Relaxed crystal structures

BaTaO3 (Pm-3m), relaxed in r2SCANh:
{"group": "Pm-3m", "cell": {"a": 4.084}, "sites": [["Ba", "1a", 0, 0, 0], ["Ta", "1b", 0.5, 0.5, 0.5], ["O", "3c", 0, 0.5, 0.5]]}

Ba6Ti7Ta9O42 (Cm), relaxed in r2SCAN:
{"group": "Cm", "cell": {"a": 9.08, "b": 15.697, "c": 11.832, "beta": 89.97}, "sites": [["Ba", "2a", 0, 0, 0], ["Ba", "2a", 0.1848, 0, 0.4937], ["Ba", "4b", 0.2903, 0.2968, 0.4937], ["Ba", "4b", 0.3825, 0.1989, 0.9993], ["Ti", "2a", 0.3392, 0, 0.1593], ["Ti", "2a", 0.3489, 0, 0.8508], ["Ti", "2a", 0.8314, 0, 0.3445], ["Ti", "4b", 0.2107, 0.3787, 0.8454], ["Ti", "4b", 0.4637, 0.1204, 0.3406], ["Ta", "2a", 0.8358, 0, 0.6569], ["Ta", "4b", 0.0887, 0.1653, 0.2542], ["Ta", "4b", 0.089, 0.1669, 0.7575], ["Ta", "4b", 0.2087, 0.3777, 0.1571], ["Ta", "4b", 0.4656, 0.122, 0.6553], ["O", "2a", 0.3776, 0, 0.0015], ["O", "2a", 0.3873, 0, 0.3232], ["O", "2a", 0.3866, 0, 0.6729], ["O", "2a", 0.7929, 0, 0.1739], ["O", "2a", 0.7918, 0, 0.8241], ["O", "2a", 0.7939, 0, 0.4996], ["O", "4b", 0.0162, 0.2582, 0.6507], ["O", "4b", 0.0168, 0.2605, 0.3474], ["O", "4b", 0.1604, 0.2604, 0.8509], ["O", "4b", 0.1629, 0.2578, 0.1487], ["O", "4b", 0.1906, 0.3985, 0.6746], ["O", "4b", 0.1909, 0.0843, 0.1517], ["O", "4b", 0.1901, 0.3999, 0.324], ["O", "4b", 0.1933, 0.0847, 0.8506], ["O", "4b", 0.1903, 0.3986, 0.9989], ["O", "4b", 0.2626, 0.1578, 0.6505], ["O", "4b", 0.2632, 0.1558, 0.352], ["O", "4b", 0.4128, 0.3439, 0.8505], ["O", "4b", 0.4146, 0.3428, 0.1497], ["O", "4b", 0.4863, 0.1031, 0.4985], ["O", "4b", 0.484, 0.4158, 0.3505], ["O", "4b", 0.4889, 0.0995, 0.8242], ["O", "4b", 0.4889, 0.4154, 0.6502], ["O", "4b", 0.488, 0.1019, 0.1748]]}

Ba6Ti7Ta9O42 (P3), relaxed in r2SCAN:
{"group": "P3", "cell": {"a": 9.08, "c": 11.828}, "sites": [["Ba", "3d", 0.4044, -0.0004, 0], ["Ba", "3d", 0.5939, -0.0027, 0.4939], ["Ta", "3d", 0.7486, -0.0042, 0.1596], ["Ti", "3d", 0.2452, -0.0061, 0.3436], ["Ta", "3d", 0.246, 0.0003, 0.6569], ["Ti", "3d", 0.7581, 0, 0.8471], ["Ti", "1b", "1/3", "2/3", 0.2579], ["Ta", "1c", "2/3", "1/3", 0.2567], ["Ta", "1b", "1/3", "2/3", 0.7587], ["Ta", "1c", "2/3", "1/3", 0.7586], ["O", "3d", 0.7949, -0.0006, 1.0007], ["O", "3d", 0.7974, 0.0003, 0.3245], ["O", "3d", 0.7975, 0.0002, 0.675], ["O", "3d", 0.2044, -0.0003, 0.1759], ["O", "3d", 0.2005, -0.0001, 0.8252], ["O", "3d", 0.2063, -0.0011, 0.4997], ["O", "3d", 0.6842, 0.5157, 0.6519], ["O", "3d", 0.1693, 0.4841, 0.6518], ["O", "3d", 0.6871, 0.519, 0.3507], ["O", "3d", 0.1697, 0.481, 0.3505], ["O", "3d", 0.8316, 0.5204, 0.8517], ["O", "3d", 0.3114, 0.4797, 0.8518], ["O", "3d", 0.8288, 0.5158, 0.1498], ["O", "3d", 0.3177, 0.4853, 0.1522]]}
